Relaxed surfaces of Ta7Pd3Ni18 (P21/m)

Miller indices refer to the conventional cell with roughly a = 4.6 Å, b = 5.2 Å, c = 29.7 Å, beta = 92.5°. A slab's termination, or an adsorbate's site, needn't be the most stable one. Unless it was free, the lattice is the bulk crystal's, which may come from another functional.

A (001) slab with C added as an adsorbate (CNi72Pd12Ta28), relaxed in r2SCAN with the first 96 atoms held:
113
Lattice="4.5728 5.1655 0 -4.5728 5.1655 0 0 0 42.2449" pbc="T T F"
Pd 0.785 3.874 5.949
Pd 0.785 9.04 5.949
Pd -1.502 2.592 6.228
Pd -1.502 5.157 6.228
Pd 3.071 5.157 6.228
Pd -1.502 7.757 6.228
Ta 0.798 1.291 6.533
Ta 0.798 6.457 6.533
Ta -2.433 3.874 8.404
Ta 2.139 3.874 8.404
Ni -0.068 2.59 8.476
Ni -0.068 5.158 8.476
Ni 4.505 5.158 8.476
Ni -2.332 6.457 8.501
Ni 2.241 6.457 8.501
Ni -0.068 7.755 8.476
Ni -1.553 2.583 10.519
Ni 0.637 3.874 10.535
Ni -1.553 5.165 10.519
Ni 3.02 5.165 10.519
Ni -1.553 7.749 10.519
Ni 0.637 9.04 10.535
Ta 0.75 1.291 10.564
Ta 0.75 6.457 10.564
Ni -0.103 2.606 12.625
Ta -2.408 3.874 12.589
Ta 2.165 3.874 12.589
Ni -0.103 5.142 12.625
Ni 4.469 5.142 12.625
Ni -2.293 6.457 12.602
Ni 2.28 6.457 12.602
Ni -0.103 7.772 12.625
Ta 0.743 1.291 14.668
Ni -1.563 2.587 14.699
Ni 0.702 3.874 14.678
Ni -1.563 5.161 14.699
Ni 3.009 5.161 14.699
Ta 0.743 6.457 14.668
Ni -1.563 7.753 14.699
Ni 0.702 9.04 14.678
Ni -0.735 1.291 16.763
Ni 1.541 2.587 16.758
Ta -0.745 3.874 16.772
Ni -3.032 5.161 16.758
Ni 1.541 5.161 16.758
Ni -0.735 6.457 16.763
Ni 1.541 7.752 16.758
Ta -0.745 9.04 16.772
Ni 0.084 2.578 18.837
Ni -2.206 3.874 18.839
Ni 2.367 3.874 18.839
Ni -4.489 5.171 18.837
Ni 0.084 5.171 18.837
Ta -2.201 6.457 18.828
Ta 2.371 6.457 18.828
Ni 0.084 7.743 18.837
Ni 0.907 1.291 20.906
Ni -1.382 2.588 20.908
Ta 0.903 3.874 20.916
Ni -1.382 5.16 20.908
Ni 3.19 5.16 20.908
Ni 0.907 6.457 20.906
Ni -1.382 7.753 20.908
Ta 0.903 9.04 20.916
Ta -0.554 1.291 22.973
Ni 1.733 2.579 22.987
Ni -0.563 3.874 22.982
Ni -2.84 5.17 22.987
Ni 1.733 5.17 22.987
Ta -0.554 6.457 22.973
Ni 1.733 7.744 22.987
Ni -0.563 9.04 22.982
Ni 0.265 2.578 25.046
Ni -4.308 5.17 25.046
Ni 0.265 5.17 25.046
Ni 0.265 7.744 25.046
Ta -2.042 3.874 25.077
Ta 2.531 3.874 25.077
Ni -2.001 6.457 25.066
Ni 2.572 6.457 25.066
Ni -1.195 2.559 27.12
Ni 0.994 3.874 27.143
Ni -1.195 5.189 27.12
Ni 3.378 5.189 27.12
Ni -1.195 7.725 27.12
Ni 0.994 9.04 27.143
Ta 1.109 1.291 27.156
Ta 1.109 6.457 27.156
Ni 0.254 2.582 29.226
Ta -2.049 3.874 29.181
Ta 2.524 3.874 29.181
Ni -4.319 5.166 29.226
Ni 0.254 5.166 29.226
Ni -1.936 6.457 29.21
Ni 2.637 6.457 29.21
Ni 0.254 7.748 29.226
Ta 1.122 1.307 31.277
Ni -1.227 2.603 31.278
Ni 1.037 3.87 31.266
Ni -1.169 5.2 31.28
Ni 3.344 5.16 31.282
Ni -1.216 7.783 31.256
Ni 1.025 8.983 31.261
Ta 1.165 6.451 31.37
C -2.249 5.743 32.871
Ta -2.104 3.751 33.321
Ta 2.457 3.837 33.287
Pd 0.202 2.532 33.527
Pd -4.35 5.141 33.499
Pd 0.145 5.146 33.586
Pd 0.175 7.701 33.556
Pd 2.484 6.334 33.89
Pd -2.069 6.714 34.613

A (001) slab with O added as an adsorbate (Ni72OPd12Ta28), relaxed in r2SCAN with the first 96 atoms held:
113
Lattice="4.5728 5.1655 0 -4.5728 5.1655 0 0 0 42.2449" pbc="T T F"
Pd 0.785 3.874 5.949
Pd 0.785 9.04 5.949
Pd -1.502 2.592 6.228
Pd -1.502 5.157 6.228
Pd 3.071 5.157 6.228
Pd -1.502 7.757 6.228
Ta 0.798 1.291 6.533
Ta 0.798 6.457 6.533
Ta -2.433 3.874 8.404
Ta 2.139 3.874 8.404
Ni -0.068 2.59 8.476
Ni -0.068 5.158 8.476
Ni 4.505 5.158 8.476
Ni -2.332 6.457 8.501
Ni 2.241 6.457 8.501
Ni -0.068 7.755 8.476
Ni -1.553 2.583 10.519
Ni 0.637 3.874 10.535
Ni -1.553 5.165 10.519
Ni 3.02 5.165 10.519
Ni -1.553 7.749 10.519
Ni 0.637 9.04 10.535
Ta 0.75 1.291 10.564
Ta 0.75 6.457 10.564
Ni -0.103 2.606 12.625
Ta -2.408 3.874 12.589
Ta 2.165 3.874 12.589
Ni -0.103 5.142 12.625
Ni 4.469 5.142 12.625
Ni -2.293 6.457 12.602
Ni 2.28 6.457 12.602
Ni -0.103 7.772 12.625
Ta 0.743 1.291 14.668
Ni -1.563 2.587 14.699
Ni 0.702 3.874 14.678
Ni -1.563 5.161 14.699
Ni 3.009 5.161 14.699
Ta 0.743 6.457 14.668
Ni -1.563 7.753 14.699
Ni 0.702 9.04 14.678
Ni -0.735 1.291 16.763
Ni 1.541 2.587 16.758
Ta -0.745 3.874 16.772
Ni -3.032 5.161 16.758
Ni 1.541 5.161 16.758
Ni -0.735 6.457 16.763
Ni 1.541 7.752 16.758
Ta -0.745 9.04 16.772
Ni 0.084 2.578 18.837
Ni -2.206 3.874 18.839
Ni 2.367 3.874 18.839
Ni -4.489 5.171 18.837
Ni 0.084 5.171 18.837
Ta -2.201 6.457 18.828
Ta 2.371 6.457 18.828
Ni 0.084 7.743 18.837
Ni 0.907 1.291 20.906
Ni -1.382 2.588 20.908
Ta 0.903 3.874 20.916
Ni -1.382 5.16 20.908
Ni 3.19 5.16 20.908
Ni 0.907 6.457 20.906
Ni -1.382 7.753 20.908
Ta 0.903 9.04 20.916
Ta -0.554 1.291 22.973
Ni 1.733 2.579 22.987
Ni -0.563 3.874 22.982
Ni -2.84 5.17 22.987
Ni 1.733 5.17 22.987
Ta -0.554 6.457 22.973
Ni 1.733 7.744 22.987
Ni -0.563 9.04 22.982
Ni 0.265 2.578 25.046
Ni -4.308 5.17 25.046
Ni 0.265 5.17 25.046
Ni 0.265 7.744 25.046
Ta -2.042 3.874 25.077
Ta 2.531 3.874 25.077
Ni -2.001 6.457 25.066
Ni 2.572 6.457 25.066
Ni -1.195 2.559 27.12
Ni 0.994 3.874 27.143
Ni -1.195 5.189 27.12
Ni 3.378 5.189 27.12
Ni -1.195 7.725 27.12
Ni 0.994 9.04 27.143
Ta 1.109 1.291 27.156
Ta 1.109 6.457 27.156
Ni 0.254 2.582 29.226
Ta -2.049 3.874 29.181
Ta 2.524 3.874 29.181
Ni -4.319 5.166 29.226
Ni 0.254 5.166 29.226
Ni -1.936 6.457 29.21
Ni 2.637 6.457 29.21
Ni 0.254 7.748 29.226
Ni 1.02 3.868 31.206
Ni -1.248 5.175 31.237
Ni -1.23 7.741 31.237
Ni 0.98 9.039 31.221
Ni -1.257 2.61 31.277
Ni 3.342 5.18 31.256
Ta -3.434 6.445 31.351
Ta 1.156 6.471 31.351
Ta 2.42 3.872 33.176
Pd 0.133 5.15 33.423
Pd 0.178 2.55 33.469
Ta -2.16 3.859 33.455
Pd -4.409 5.149 33.491
Pd 0.127 7.712 33.473
Pd -2.132 6.456 33.884
Pd 2.429 6.314 33.971
O -1.688 3.205 35.055

A (001) slab with O added as an adsorbate (Ni72OPd12Ta28), relaxed in r2SCAN with the first 96 atoms held:
113
Lattice="4.5728 5.1655 0 -4.5728 5.1655 0 0 0 42.2449" pbc="T T F"
Pd 0.785 3.874 5.949
Pd 0.785 9.04 5.949
Pd -1.502 2.592 6.228
Pd -1.502 5.157 6.228
Pd 3.071 5.157 6.228
Pd -1.502 7.757 6.228
Ta 0.798 1.291 6.533
Ta 0.798 6.457 6.533
Ta -2.433 3.874 8.404
Ta 2.139 3.874 8.404
Ni -0.068 2.59 8.476
Ni -0.068 5.158 8.476
Ni 4.505 5.158 8.476
Ni -2.332 6.457 8.501
Ni 2.241 6.457 8.501
Ni -0.068 7.755 8.476
Ni -1.553 2.583 10.519
Ni 0.637 3.874 10.535
Ni -1.553 5.165 10.519
Ni 3.02 5.165 10.519
Ni -1.553 7.749 10.519
Ni 0.637 9.04 10.535
Ta 0.75 1.291 10.564
Ta 0.75 6.457 10.564
Ni -0.103 2.606 12.625
Ta -2.408 3.874 12.589
Ta 2.165 3.874 12.589
Ni -0.103 5.142 12.625
Ni 4.469 5.142 12.625
Ni -2.293 6.457 12.602
Ni 2.28 6.457 12.602
Ni -0.103 7.772 12.625
Ta 0.743 1.291 14.668
Ni -1.563 2.587 14.699
Ni 0.702 3.874 14.678
Ni -1.563 5.161 14.699
Ni 3.009 5.161 14.699
Ta 0.743 6.457 14.668
Ni -1.563 7.753 14.699
Ni 0.702 9.04 14.678
Ni -0.735 1.291 16.763
Ni 1.541 2.587 16.758
Ta -0.745 3.874 16.772
Ni -3.032 5.161 16.758
Ni 1.541 5.161 16.758
Ni -0.735 6.457 16.763
Ni 1.541 7.752 16.758
Ta -0.745 9.04 16.772
Ni 0.084 2.578 18.837
Ni -2.206 3.874 18.839
Ni 2.367 3.874 18.839
Ni -4.489 5.171 18.837
Ni 0.084 5.171 18.837
Ta -2.201 6.457 18.828
Ta 2.371 6.457 18.828
Ni 0.084 7.743 18.837
Ni 0.907 1.291 20.906
Ni -1.382 2.588 20.908
Ta 0.903 3.874 20.916
Ni -1.382 5.16 20.908
Ni 3.19 5.16 20.908
Ni 0.907 6.457 20.906
Ni -1.382 7.753 20.908
Ta 0.903 9.04 20.916
Ta -0.554 1.291 22.973
Ni 1.733 2.579 22.987
Ni -0.563 3.874 22.982
Ni -2.84 5.17 22.987
Ni 1.733 5.17 22.987
Ta -0.554 6.457 22.973
Ni 1.733 7.744 22.987
Ni -0.563 9.04 22.982
Ni 0.265 2.578 25.046
Ni -4.308 5.17 25.046
Ni 0.265 5.17 25.046
Ni 0.265 7.744 25.046
Ta -2.042 3.874 25.077
Ta 2.531 3.874 25.077
Ni -2.001 6.457 25.066
Ni 2.572 6.457 25.066
Ni -1.195 2.559 27.12
Ni 0.994 3.874 27.143
Ni -1.195 5.189 27.12
Ni 3.378 5.189 27.12
Ni -1.195 7.725 27.12
Ni 0.994 9.04 27.143
Ta 1.109 1.291 27.156
Ta 1.109 6.457 27.156
Ni 0.254 2.582 29.226
Ta -2.049 3.874 29.181
Ta 2.524 3.874 29.181
Ni -4.319 5.166 29.226
Ni 0.254 5.166 29.226
Ni -1.936 6.457 29.21
Ni 2.637 6.457 29.21
Ni 0.254 7.748 29.226
Ni -1.219 2.565 31.248
Ni 0.975 3.874 31.215
Ni -1.219 5.183 31.248
Ni 1.029 9.04 31.207
Ta 1.142 1.305 31.34
Ni 3.328 5.157 31.271
Ta 1.142 6.443 31.34
Ni -1.245 7.757 31.271
Ta -2.098 3.874 33.161
Pd 0.206 2.574 33.511
Ta 2.458 3.874 33.483
Pd -4.359 5.172 33.454
Pd 0.206 5.174 33.511
Pd 0.214 7.742 33.454
Pd -2.075 6.402 33.772
Pd 2.498 6.511 33.772
O 3.187 3.874 35.1
